Relaxed structures: P63/mmc C(0001) on Cmc21 Si2N2O(010)

8 cells of C(0001) on 1 of Si2N2O(010), with [11-20] along [001]; the film is strained by +4.3% and −1.3% in the plane and +0.4% along its normal. The learned potential PET-MAD placed the film on the substrate, for up to three pairs of terminations. DFT then relaxed up to 6 Å on each side of the interface, with the rest of the substrate held and the rest of the film rigid, and the same atoms of each slab alone.

The interface (C64N28O14Si28), relaxed in r2SCAN+rVV10:
134
Lattice="4.8488 0 0 0 8.8743 0 0 0 44.8" pbc="T T F"
N 3.146 2.575 6.672
O 0.42 4.437 6.656
N 3.148 6.303 6.667
Si 4.65 2.983 7.028
Si 4.651 5.891 7.027
O 2.526 0.001 7.564
Si 2.441 1.605 7.835
Si 2.442 7.27 7.834
N 0.772 6.817 8.05
N 0.771 2.058 8.052
N 3.169 1.896 9.419
N 3.17 6.978 9.419
Si 4.847 1.571 9.547
Si 4.848 7.303 9.545
O 0.305 0 9.789
O 2.665 4.436 10.289
Si 2.427 2.857 10.633
Si 2.427 6.016 10.633
N 0.75 2.496 10.789
N 0.751 6.38 10.789
N 3.174 2.507 12.15
N 3.174 6.367 12.15
Si 4.848 2.869 12.298
Si 4.848 6.005 12.298
O 0.255 4.437 12.638
O 2.679 0 13.042
Si 2.423 1.568 13.382
Si 2.423 7.306 13.382
N 0.749 1.93 13.53
N 0.749 6.944 13.53
N 3.174 1.93 14.895
N 3.174 6.944 14.895
Si 4.848 1.568 15.042
Si 4.848 7.306 15.042
O 0.255 0 15.383
O 2.679 4.437 15.787
Si 2.423 2.869 16.127
Si 2.423 6.005 16.127
N 0.749 2.507 16.274
N 0.749 6.367 16.274
N 3.174 2.507 17.64
N 3.174 6.367 17.64
Si 4.848 2.869 17.787
Si 4.848 6.005 17.787
O 0.255 4.437 18.127
O 2.679 0 18.531
Si 2.423 1.568 18.872
Si 2.423 7.306 18.872
N 0.749 1.93 19.019
N 0.749 6.944 19.019
N 3.171 1.935 20.385
N 3.171 6.937 20.385
Si 0.002 1.577 20.538
Si 0.002 7.295 20.539
O 0.251 8.873 20.889
O 2.735 4.434 21.374
Si 2.418 2.866 21.624
Si 2.416 6.003 21.621
N 0.74 2.543 21.755
N 0.738 6.326 21.754
N 3.186 2.388 23.127
N 3.185 6.478 23.124
Si 0.011 2.835 23.336
Si 0.01 6.034 23.336
O 0.096 4.435 23.637
Si 2.228 1.465 24.166
Si 2.23 7.399 24.167
N 0.722 1.882 24.509
N 0.725 6.984 24.51
O 2.827 8.87 24.496
C 1.396 0.668 27.503
C 3.825 0.669 27.496
C 0.186 1.415 27.503
C 2.61 1.415 27.482
C 0.184 2.887 27.487
C 2.607 2.889 27.468
C 1.394 3.635 27.475
C 3.822 3.634 27.47
C 1.397 5.106 27.475
C 3.824 5.106 27.47
C 0.186 5.853 27.487
C 2.61 5.852 27.468
C 0.184 7.324 27.501
C 2.609 7.327 27.479
C 1.394 8.073 27.501
C 3.824 8.072 27.494
C 1.281 0.609 30.886
C 3.705 0.606 30.885
C 1.276 2.081 30.885
C 3.704 2.078 30.884
C 0.065 2.828 30.884
C 2.491 2.824 30.883
C 0.07 4.3 30.883
C 2.493 4.296 30.883
C 1.283 5.046 30.883
C 3.705 5.044 30.882
C 1.276 6.518 30.884
C 3.701 6.516 30.884
C 0.063 7.264 30.884
C 2.488 7.263 30.883
C 0.069 8.736 30.887
C 2.492 8.735 30.886
C 0.016 1.309 34.263
C 2.44 1.309 34.263
C 1.228 2.055 34.263
C 3.652 2.055 34.263
C 1.228 3.528 34.263
C 3.652 3.528 34.263
C 0.016 4.273 34.263
C 2.44 4.273 34.263
C 0.016 5.746 34.263
C 2.44 5.746 34.263
C 1.228 6.492 34.263
C 3.652 6.492 34.263
C 1.228 7.965 34.263
C 3.652 7.965 34.263
C 0.016 8.71 34.263
C 2.44 8.71 34.263
C 1.203 0.651 37.816
C 3.627 0.651 37.816
C 1.203 2.124 37.816
C 3.627 2.124 37.816
C 2.415 2.87 37.816
C 4.839 2.87 37.816
C 2.415 4.343 37.816
C 4.839 4.343 37.816
C 1.203 5.088 37.816
C 3.627 5.088 37.816
C 1.203 6.562 37.816
C 3.627 6.562 37.816
C 2.415 7.307 37.816
C 4.839 7.307 37.816
C 2.415 8.78 37.816
C 4.839 8.78 37.816

The strained slab of P63/mmc C(0001) alone (C64), relaxed in r2SCAN+rVV10:
64
Lattice="4.8488 0 0 0 8.8743 0 0 0 24" pbc="T T F"
C 1.23 0.57 6.7
C 3.654 0.57 6.701
C 0.018 1.316 6.701
C 2.442 1.316 6.701
C 0.017 2.789 6.701
C 2.442 2.789 6.701
C 1.23 3.534 6.701
C 3.654 3.534 6.701
C 1.23 5.008 6.7
C 3.654 5.007 6.7
C 0.018 5.753 6.701
C 2.442 5.753 6.701
C 0.018 7.226 6.701
C 2.442 7.226 6.701
C 1.23 7.972 6.701
C 3.654 7.972 6.701
C 1.276 0.511 10.25
C 3.701 0.511 10.251
C 1.276 1.984 10.251
C 3.701 1.984 10.251
C 0.064 2.73 10.251
C 2.488 2.73 10.25
C 0.064 4.203 10.251
C 2.488 4.203 10.25
C 1.276 4.948 10.251
C 3.701 4.948 10.25
C 1.276 6.422 10.251
C 3.701 6.422 10.251
C 0.064 7.167 10.25
C 2.489 7.167 10.25
C 0.064 8.64 10.251
C 2.489 8.64 10.251
C 0.099 1.173 13.746
C 2.523 1.173 13.746
C 1.311 1.918 13.747
C 3.736 1.918 13.747
C 1.311 3.391 13.746
C 3.736 3.391 13.746
C 0.099 4.137 13.747
C 2.523 4.137 13.747
C 0.099 5.61 13.746
C 2.523 5.61 13.746
C 1.311 6.355 13.747
C 3.736 6.355 13.747
C 1.311 7.829 13.746
C 3.736 7.829 13.746
C 0.099 8.574 13.747
C 2.523 8.574 13.747
C 1.286 0.515 17.3
C 3.71 0.515 17.3
C 1.286 1.988 17.3
C 3.71 1.988 17.3
C 0.074 2.734 17.3
C 2.498 2.734 17.3
C 0.074 4.207 17.3
C 2.498 4.207 17.3
C 1.286 4.952 17.3
C 3.71 4.952 17.3
C 1.286 6.425 17.3
C 3.71 6.425 17.3
C 0.074 7.171 17.3
C 2.498 7.171 17.3
C 0.074 8.644 17.3
C 2.498 8.644 17.3

The interface (C64N28O14Si28), relaxed in r2SCAN+rVV10:
134
Lattice="4.8488 0 0 0 8.8743 0 0 0 46.08" pbc="T T F"
O 2.941 0.002 6.937
N 0.738 1.727 7.48
N 0.739 7.149 7.481
Si 2.283 1.341 7.611
Si 2.285 7.535 7.607
N 3.2 1.956 8.854
N 3.2 6.92 8.853
Si 0.031 1.547 8.989
Si 0.031 7.331 8.989
O 0.117 0.002 9.549
O 2.716 4.438 9.742
Si 2.417 2.892 10.095
Si 2.416 5.984 10.095
N 0.75 2.534 10.222
N 0.75 6.344 10.223
N 3.174 2.513 11.592
N 3.175 6.363 11.592
Si 0 2.872 11.736
Si 0 6.002 11.737
O 0.246 4.437 12.093
O 2.679 0 12.478
Si 2.423 1.568 12.818
Si 2.423 7.306 12.818
N 0.749 1.93 12.966
N 0.749 6.944 12.966
N 3.174 1.93 14.331
N 3.174 6.944 14.331
Si 4.848 1.568 14.478
Si 4.848 7.306 14.478
O 0.255 0 14.819
O 2.679 4.437 15.222
Si 2.423 2.869 15.563
Si 2.423 6.005 15.563
N 0.749 2.507 15.71
N 0.749 6.367 15.71
N 3.174 2.507 17.075
N 3.174 6.367 17.075
Si 4.848 2.869 17.223
Si 4.848 6.005 17.223
O 0.255 4.437 17.563
O 2.679 0 17.967
Si 2.423 1.568 18.307
Si 2.423 7.306 18.307
N 0.749 1.93 18.455
N 0.749 6.944 18.455
N 3.174 1.93 19.82
N 3.174 6.944 19.82
Si 4.848 1.568 19.967
Si 4.848 7.306 19.967
O 0.258 0 20.306
O 2.678 4.437 20.703
Si 2.427 2.87 21.055
Si 2.425 6.004 21.053
N 0.751 2.506 21.2
N 0.751 6.368 21.199
N 3.174 2.521 22.573
N 3.17 6.352 22.573
Si 4.839 2.887 22.695
Si 4.838 5.984 22.694
O 0.284 4.434 23.041
O 2.513 8.873 23.277
Si 2.443 1.547 23.82
Si 2.444 7.324 23.825
N 0.767 1.976 23.951
N 0.766 6.894 23.953
Si 4.697 1.359 25.192
Si 4.696 7.508 25.196
N 3.147 1.735 25.33
N 3.146 7.133 25.334
O 0.501 -0.001 25.808
C 1.227 0.624 28.624
C 3.648 0.624 28.617
C 0.013 1.37 28.604
C 2.436 1.371 28.617
C 0.009 2.843 28.586
C 2.433 2.844 28.599
C 1.222 3.591 28.584
C 3.645 3.589 28.584
C 1.221 5.062 28.582
C 3.643 5.061 28.583
C 0.008 5.807 28.581
C 2.432 5.809 28.593
C 0.01 7.281 28.601
C 2.432 7.281 28.616
C 1.223 8.028 28.621
C 3.645 8.027 28.614
C 2.372 1.377 32.02
C 4.795 1.377 32.023
C 1.159 2.123 32.021
C 3.584 2.125 32.017
C 1.156 3.594 32.017
C 3.58 3.596 32.014
C 2.368 4.343 32.012
C 4.793 4.341 32.014
C 2.371 5.815 32.013
C 4.793 5.814 32.015
C 1.157 6.559 32.017
C 3.583 6.561 32.014
C 1.157 8.032 32.023
C 3.581 8.034 32.018
C 2.369 8.779 32.022
C 4.794 8.779 32.021
C 1.156 0.597 35.404
C 3.581 0.597 35.404
C 2.369 1.342 35.404
C 4.793 1.342 35.404
C 2.369 2.815 35.404
C 4.793 2.815 35.404
C 1.156 3.561 35.404
C 3.581 3.561 35.404
C 1.156 5.034 35.404
C 3.581 5.034 35.404
C 2.369 5.779 35.404
C 4.793 5.779 35.404
C 2.369 7.252 35.404
C 4.793 7.252 35.404
C 1.156 7.998 35.404
C 3.581 7.998 35.404
C 2.343 1.412 38.958
C 4.768 1.412 38.958
C 1.131 2.157 38.958
C 3.555 2.157 38.958
C 1.131 3.63 38.958
C 3.555 3.63 38.958
C 2.343 4.376 38.958
C 4.768 4.376 38.958
C 2.343 5.849 38.958
C 4.768 5.849 38.958
C 1.131 6.595 38.958
C 3.555 6.595 38.958
C 1.131 8.067 38.958
C 3.555 8.067 38.958
C 2.343 8.813 38.958
C 4.768 8.813 38.958
